Relaxed structures: R3m GeTe(11-20) on I-42d CuGaTe2(110)

2 cells of GeTe(11-20) on 1 of CuGaTe2(110), with [1-102] along [1-11]; the film is strained by +1.4% and −3.4% in the plane and +0.4% along its normal. The learned potential PET-MAD placed the film on the substrate, for up to three pairs of terminations. DFT then relaxed up to 6 Å on each side of the interface, with the rest of the substrate held and the rest of the film rigid, and the same atoms of each slab alone.

The strained slab of R3m GeTe(11-20) alone (22 Ge and 22 Te atoms), relaxed in r2SCAN+rVV10:
44
Lattice="7.338 0 0 -2.427 6.925 0 0 0 34.56" pbc="T T F"
Te 3.367 2.621 6.802
Te -1.514 6.083 6.806
Ge 5.584 1.055 7.053
Ge 0.703 4.516 7.052
Ge 2.018 0.923 8.643
Ge 4.471 4.382 8.642
Te -0.299 2.659 8.859
Te 2.156 6.122 8.859
Te 3.334 2.601 11.049
Te -1.55 6.063 11.049
Ge 5.475 0.938 11.148
Ge 0.593 4.401 11.149
Ge 1.867 0.805 13.086
Te -0.331 2.603 13.082
Ge 4.323 4.267 13.086
Te 2.124 6.066 13.082
Ge 5.536 0.805 15.183
Te 3.338 2.603 15.179
Ge 0.654 4.267 15.183
Te -1.545 6.066 15.179
Ge 1.867 0.805 17.28
Te -0.331 2.603 17.276
Ge 4.323 4.267 17.28
Te 2.124 6.066 17.276
Ge 5.536 0.805 19.376
Te 3.338 2.603 19.372
Ge 0.654 4.267 19.376
Te -1.545 6.066 19.372
Ge 1.867 0.805 21.473
Te -0.331 2.603 21.469
Ge 4.323 4.267 21.473
Te 2.124 6.066 21.469
Ge 5.489 0.924 23.439
Ge 0.606 4.387 23.439
Te 3.341 2.595 23.516
Te -1.542 6.057 23.516
Te -0.297 2.631 25.726
Te 2.159 6.094 25.726
Ge 1.983 0.922 25.943
Ge 4.438 4.385 25.943
Ge 5.587 1.027 27.554
Ge 0.705 4.489 27.554
Te 3.375 2.595 27.819
Te -1.507 6.057 27.819
